Relaxed structures: Al0.3125Ga0.6875As0.5Sb0.5/InP on InP(001)

Each layer is strained to the substrate's lattice, and an alloy is one quasirandom cell.

A superlattice of the two layers (Al9As12Ga15In24P24Sb12), relaxed in r2SCAN:
96
Lattice="8.3226 0 0 0 8.3226 0 0 0 35.3271" pbc="T T T"
Ga 4.166 0.031 0.709
Al 8.309 8.314 0.697
Ga 4.227 4.136 0.763
Ga 8.247 4.165 0.806
As 6.218 4.137 2.232
Sb 2.086 0.022 2.28
Sb 6.23 0.013 2.285
Sb 2.095 4.145 2.292
Al 6.147 6.112 3.693
Al 6.234 2.199 3.77
Ga 2.183 6.248 3.816
Al 2.079 2.081 3.912
As 4.198 2.114 5.198
As 8.278 2.127 5.209
As 4.205 6.205 5.207
Sb 8.297 6.218 5.236
Ga 4.259 0.004 6.534
Ga 8.211 0.117 6.636
Ga 4.169 4.151 6.626
Al 8.32 4.049 6.74
As 6.203 0.036 8.042
As 2.119 4.112 8.039
As 6.208 4.129 8.039
Sb 2.106 0.026 8.057
Ga 6.228 6.238 9.355
Ga 6.145 2.091 9.461
Ga 2.086 6.112 9.457
Ga 2.197 2.189 9.567
As 4.206 2.126 10.977
Sb 8.298 2.12 10.986
Sb 4.193 6.213 10.984
Sb 8.284 6.192 10.972
Ga 4.165 0.119 12.384
Ga 4.272 4.056 12.508
Al 0.001 8.314 12.504
Ga 8.196 4.159 12.621
Sb 2.13 0.049 14.025
Sb 6.195 0.029 14.023
Sb 2.111 4.121 14.015
As 6.194 4.112 14.064
Al 6.11 6.138 15.461
Ga 2.225 6.238 15.522
Al 6.235 2.164 15.591
Al 2.078 2.093 15.685
Sb 8.321 6.23 16.903
As 4.18 2.103 16.977
As 8.298 2.105 16.977
As 4.188 6.22 16.979
In 4.185 0.006 18.555
In 8.304 0.065 18.62
In 4.161 4.157 18.599
In 0.006 4.11 18.657
P 2.099 0.015 20.045
P 6.227 0.015 20.085
P 2.099 4.148 20.094
P 6.23 4.152 20.093
In 6.243 6.246 21.549
In 2.083 6.256 21.534
In 2.102 2.068 21.564
In 6.226 2.082 21.576
P 0.005 2.078 23.018
P 0.005 6.247 23.014
P 4.159 6.247 23.018
P 4.161 2.079 23.054
In 0.001 0 24.496
In 0.003 4.163 24.49
In 4.161 4.172 24.504
In 4.162 8.314 24.509
P 2.078 4.165 25.97
P 6.246 4.165 25.971
P 2.078 8.321 25.97
P 6.246 8.321 25.972
In 2.079 2.081 27.44
In 6.243 2.079 27.445
In 2.08 6.243 27.443
In 6.243 6.245 27.448
P 0.003 2.077 28.917
P 4.157 2.076 28.915
P 0.003 6.247 28.912
P 4.158 6.247 28.917
In 4.148 0.001 30.4
In 0 4.166 30.377
In 4.159 4.161 30.381
In 0.011 8.319 30.394
P 2.077 4.166 31.849
P 6.243 4.166 31.842
P 2.076 8.318 31.895
P 6.244 8.319 31.851
In 2.067 2.105 33.338
In 6.254 2.085 33.304
In 6.231 6.239 33.322
In 2.083 6.216 33.358
P 4.176 2.097 34.782
P 8.305 2.1 34.832
P 4.175 6.23 34.832
P 8.301 6.218 34.827
